Relaxed structures: Im-3m Na(111) on Cmmm BiTi8O7(010)

3 cells of Na(111) on 4 of BiTi8O7(010), with [10-1] along [001]; the film is strained by +1.8% and +1.5% in the plane and −0.7% along its normal. The learned potential PET-MAD placed the film on the substrate, for up to three pairs of terminations. DFT then relaxed up to 6 Å on each side of the interface, with the rest of the substrate held and the rest of the film rigid, and the same atoms of each slab alone.

The interface (Bi8Na30O56Ti64), relaxed in r2SCAN+rVV10:
158
Lattice="-6.0243 0 0 -3.0122 -15.595 0 0 0 40.32" pbc="T T F"
Bi -6.021 -7.808 6.93
Bi -3.009 -7.808 6.93
Bi -6.021 -0.011 6.93
Bi -3.009 -0.011 6.93
O -6.027 -11.706 7.101
O -3.015 -11.706 7.101
O -6.027 -3.909 7.101
O -3.015 -3.909 7.101
Ti -7.531 -13.058 7.371
Ti -4.519 -13.058 7.371
Ti -7.535 -10.358 7.376
Ti -4.523 -10.358 7.376
Ti -4.519 -5.26 7.371
Ti -1.507 -5.26 7.371
Ti -4.523 -2.561 7.376
Ti -1.51 -2.561 7.376
O -7.529 -13.076 9.264
O -4.517 -13.076 9.264
O -7.532 -10.321 9.267
O -4.519 -10.321 9.267
O -4.517 -5.279 9.264
O -1.505 -5.279 9.264
O -4.519 -2.523 9.267
O -1.507 -2.523 9.267
Ti -6.026 -14.18 10.118
Ti -3.013 -14.18 10.118
Ti -6.025 -9.217 10.121
Ti -3.013 -9.217 10.121
Ti -6.026 -6.383 10.118
Ti -3.013 -6.383 10.118
Ti -6.025 -1.42 10.121
Ti -3.013 -1.42 10.121
O -4.52 -7.799 10.198
O -1.508 -7.799 10.198
O -4.52 -0.002 10.198
O -1.508 -0.002 10.198
Ti -7.531 -11.699 10.683
Ti -4.519 -11.699 10.683
Ti -4.519 -3.901 10.683
Ti -1.507 -3.901 10.683
Ti -4.518 -7.797 12.197
Ti -1.506 -7.797 12.197
Ti -4.518 0 12.197
Ti -1.506 0 12.197
O -7.53 -11.696 12.658
O -4.518 -11.696 12.658
O -4.518 -3.899 12.658
O -1.506 -3.899 12.658
Ti -6.024 -13.13 12.758
Ti -3.012 -13.13 12.758
Ti -6.024 -10.263 12.758
Ti -3.012 -10.263 12.758
Ti -6.024 -5.332 12.758
Ti -3.012 -5.332 12.758
Ti -6.024 -2.465 12.758
Ti -3.012 -2.465 12.758
O -7.53 -14.221 13.616
O -4.518 -14.221 13.616
O -7.53 -9.172 13.616
O -4.518 -9.172 13.616
O -4.518 -6.423 13.616
O -1.506 -6.423 13.616
O -4.518 -1.374 13.616
O -1.506 -1.374 13.616
Ti -7.53 -14.226 15.626
Ti -4.518 -14.226 15.626
Bi -6.024 -11.696 15.626
Bi -3.012 -11.696 15.626
Ti -7.53 -9.167 15.626
Ti -4.518 -9.167 15.626
O -6.024 -7.797 15.626
O -3.012 -7.797 15.626
Ti -4.518 -6.428 15.626
Ti -1.506 -6.428 15.626
Bi -6.024 -3.899 15.626
Bi -3.012 -3.899 15.626
Ti -4.518 -1.369 15.626
Ti -1.506 -1.369 15.626
O -3.012 0 15.626
O 0 0 15.626
O -7.536 -14.227 17.636
O -4.513 -14.228 17.634
O -7.537 -9.161 17.638
O -4.516 -9.168 17.633
O -4.517 -6.443 17.627
O -1.503 -6.438 17.632
O -4.519 -1.356 17.629
O -1.503 -1.36 17.629
Ti -6.025 -13.136 18.478
Ti -3.013 -13.137 18.487
Ti -6.03 -10.255 18.483
Ti -3.011 -10.255 18.489
Ti -6.02 -5.335 18.46
Ti -3.012 -5.336 18.458
O -4.518 -3.895 18.55
Ti -6.023 -2.457 18.462
Ti -3.01 -2.458 18.458
O -7.542 -11.697 18.607
O -4.511 -11.693 18.591
O -1.502 -3.897 18.561
Ti -7.526 -7.792 19.079
Ti -4.522 -7.798 19.068
Ti -4.508 -0.004 19.076
Ti -1.511 -0.004 19.072
Ti -4.507 -3.89 20.538
Ti -1.508 -3.899 20.55
Ti -7.498 -11.704 20.614
Ti -4.562 -11.68 20.587
Ti -6.013 -14.15 21.086
Ti -3.02 -14.165 21.067
Ti -6.039 -9.24 21.108
Ti -3.001 -9.228 21.068
O -4.515 -7.782 21.127
Ti -6.005 -6.341 21.062
Ti -3.028 -6.332 21.066
Ti -6.013 -1.452 21.087
Ti -3.009 -1.441 21.098
O -4.518 -0.011 21.142
O -1.497 -0.009 21.134
O -1.508 -7.775 21.164
O -4.495 -13.1 21.901
O -7.574 -10.294 21.936
O -4.519 -5.26 21.931
O -4.515 -2.528 21.936
O -7.567 -13.134 21.974
O -4.486 -10.259 21.966
O -1.499 -5.299 21.981
O -1.493 -2.511 21.974
Na -3.204 -11.793 23.272
Na -6.006 -3.876 23.305
Na -3.001 -3.836 23.3
Na -1.469 -7.052 23.681
Na -4.456 -8.957 23.982
Na -7.243 -14.336 24.051
Na -1.331 -0.799 24.546
Na -6.95 -10.859 25.36
Na -4.387 -5.969 25.616
Na -4.341 -2.174 26.345
Na -4.139 -13.064 26.43
Na -7.29 -7.709 26.813
Na -1.319 -4.091 27.139
Na -4.189 -9.575 27.589
Na -7.179 -14.487 27.698
Na -7.222 -11.128 28.894
Na -4.21 -5.93 28.894
Na -1.198 -0.732 28.894
Na -4.21 -12.858 30.116
Na -7.222 -7.66 30.116
Na -4.21 -2.461 30.116
Na -7.219 -14.586 31.442
Na -4.207 -9.388 31.442
Na -1.194 -4.19 31.442
Na -7.218 -11.115 32.407
Na -4.206 -5.917 32.407
Na -1.194 -0.718 32.407
Na -4.197 -12.846 33.532
Na -7.209 -7.647 33.532
Na -4.197 -2.449 33.532

The strained slab of Im-3m Na(111) alone (Na30), relaxed in r2SCAN+rVV10:
30
Lattice="-6.0243 0 0 -3.0122 -15.595 0 0 0 24" pbc="T T F"
Na -4.229 -12.891 6.799
Na -7.231 -7.676 6.813
Na -4.225 -2.477 6.808
Na -7.241 -14.604 8.041
Na -4.22 -9.412 8.025
Na -1.21 -4.206 8.031
Na -7.233 -11.146 8.91
Na -4.219 -5.949 8.909
Na -1.218 -0.753 8.914
Na -4.224 -12.88 10.264
Na -7.234 -7.683 10.26
Na -4.227 -2.484 10.263
Na -7.236 -14.613 11.546
Na -4.223 -9.415 11.535
Na -1.215 -4.218 11.541
Na -7.234 -11.146 12.562
Na -4.222 -5.948 12.562
Na -1.21 -0.75 12.562
Na -4.222 -12.876 13.785
Na -7.234 -7.678 13.785
Na -4.222 -2.479 13.785
Na -7.231 -14.604 15.111
Na -4.219 -9.406 15.111
Na -1.206 -4.208 15.111
Na -7.23 -11.133 16.075
Na -4.218 -5.935 16.075
Na -1.205 -0.736 16.075
Na -4.209 -12.864 17.201
Na -7.221 -7.665 17.201
Na -4.209 -2.467 17.201

The interface (Bi8Na30O56Ti64), relaxed in r2SCAN+rVV10:
158
Lattice="-6.0243 0 0 -3.0122 -15.595 0 0 0 40.96" pbc="T T F"
O -7.529 -13.182 6.793
O -4.517 -13.182 6.793
O -7.527 -10.203 6.794
O -4.515 -10.203 6.794
O -4.517 -5.384 6.793
O -1.504 -5.384 6.793
O -4.515 -2.406 6.794
O -1.502 -2.406 6.794
Ti -6.021 -14.108 7.606
Ti -3.009 -14.108 7.606
Ti -6.02 -9.275 7.606
Ti -3.008 -9.275 7.606
Ti -6.021 -6.31 7.606
Ti -3.009 -6.31 7.606
Ti -6.02 -1.478 7.606
Ti -3.008 -1.478 7.606
O -7.528 -15.59 7.701
O -4.516 -15.59 7.701
O -7.528 -7.792 7.701
O -4.516 -7.792 7.701
Ti -7.528 -11.691 8.006
Ti -4.516 -11.691 8.006
Ti -4.516 -3.894 8.006
Ti -1.504 -3.894 8.006
Ti -7.53 -15.59 9.689
Ti -4.518 -15.59 9.689
Ti -4.518 -7.793 9.689
Ti -1.505 -7.793 9.689
O -7.528 -11.69 10.039
O -4.516 -11.69 10.039
O -4.516 -3.892 10.039
O -1.504 -3.892 10.039
Ti -6.02 -13.116 10.151
Ti -3.008 -13.116 10.151
Ti -6.019 -10.265 10.151
Ti -3.007 -10.265 10.151
Ti -6.02 -5.318 10.151
Ti -3.008 -5.318 10.151
Ti -6.019 -2.468 10.151
Ti -3.007 -2.468 10.151
O -7.527 -14.176 11.053
O -4.514 -14.176 11.053
O -7.526 -9.207 11.054
O -4.514 -9.207 11.054
O -4.514 -6.378 11.053
O -1.502 -6.378 11.053
O -4.514 -1.409 11.054
O -1.501 -1.409 11.054
Ti -7.53 -14.226 13.059
Ti -4.518 -14.226 13.059
Bi -6.024 -11.696 13.059
Bi -3.012 -11.696 13.059
Ti -7.53 -9.167 13.059
Ti -4.518 -9.167 13.059
O -6.024 -7.797 13.059
O -3.012 -7.797 13.059
Ti -4.518 -6.428 13.059
Ti -1.506 -6.428 13.059
Bi -6.024 -3.899 13.059
Bi -3.012 -3.899 13.059
Ti -4.518 -1.369 13.059
Ti -1.506 -1.369 13.059
O -3.012 0 13.059
O 0 0 13.059
O -7.53 -14.221 15.068
O -4.518 -14.221 15.068
O -7.53 -9.172 15.068
O -4.518 -9.172 15.068
O -4.518 -6.423 15.068
O -1.506 -6.423 15.068
O -4.518 -1.374 15.068
O -1.506 -1.374 15.068
Ti -6.024 -13.13 15.926
Ti -3.012 -13.13 15.926
Ti -6.024 -10.263 15.926
Ti -3.012 -10.263 15.926
Ti -6.024 -5.332 15.926
Ti -3.012 -5.332 15.926
Ti -6.024 -2.465 15.926
Ti -3.012 -2.465 15.926
O -7.53 -11.696 16.026
O -4.518 -11.696 16.026
O -4.518 -3.899 16.026
O -1.506 -3.899 16.026
Ti -4.518 -7.797 16.487
Ti -1.506 -7.797 16.487
Ti -4.518 0 16.487
Ti -1.506 0 16.487
Ti -7.538 -11.704 18.002
Ti -4.512 -11.704 18.002
Ti -4.501 -3.893 18
Ti -1.524 -3.893 17.999
O -7.49 -7.797 18.516
O -4.561 -7.798 18.516
O -4.552 0 18.502
O -1.472 0 18.502
Ti -6.025 -14.175 18.597
Ti -3.012 -14.149 18.601
Ti -6.026 -9.245 18.567
Ti -3.013 -9.218 18.596
Ti -3.013 -6.379 18.59
Ti -6.025 -6.347 18.575
Ti -6.024 -1.448 18.604
Ti -3.013 -1.423 18.596
O -7.524 -13.054 19.435
O -4.524 -13.054 19.436
O -7.514 -10.335 19.412
O -4.539 -10.336 19.411
O -4.532 -5.258 19.41
O -1.492 -5.257 19.409
O -4.533 -2.548 19.432
O -1.493 -2.547 19.431
Ti -7.575 -10.321 21.348
Ti -4.499 -10.326 21.347
Ti -4.493 -5.269 21.345
Ti -1.523 -5.277 21.342
Ti -7.507 -13.033 21.396
Ti -4.544 -13.035 21.397
Ti -1.505 -2.554 21.389
Ti -4.533 -2.542 21.392
Bi -3.007 -0.038 21.377
O -3.018 -11.711 21.518
Bi -3.016 -7.782 21.459
O -3.014 -3.896 21.459
O -6.03 -11.634 21.629
O -6.027 -3.936 21.692
Bi -3.01 -15.556 21.916
Bi -6.027 -7.803 22.314
Na -6.051 -4.355 24.134
Na -6.221 -14.862 24.306
Na -3.046 -9.523 24.327
Na -6.069 -11.394 24.424
Na -3.039 -6.158 24.634
Na -6.198 -1.049 25.013
Na -3.108 -13.058 25.704
Na -3.129 -2.816 25.774
Na -6.069 -7.938 25.925
Na -6.145 -4.497 27.427
Na -6.093 -14.983 27.513
Na -3.085 -9.726 27.523
Na -6.106 -11.478 28.231
Na -3.118 -6.292 28.326
Na -6.098 -1.057 28.526
Na -3.096 -13.206 29.7
Na -6.108 -8.007 29.7
Na -3.096 -2.809 29.7
Na -6.108 -14.935 30.923
Na -3.096 -9.737 30.923
Na -6.108 -4.539 30.923
Na -6.105 -11.465 32.249
Na -3.093 -6.267 32.249
Na -6.105 -1.069 32.249
Na -3.092 -13.193 33.214
Na -6.104 -7.994 33.214
Na -3.092 -2.796 33.214
Na -6.095 -14.923 34.339
Na -3.083 -9.725 34.339
Na -6.095 -4.527 34.339
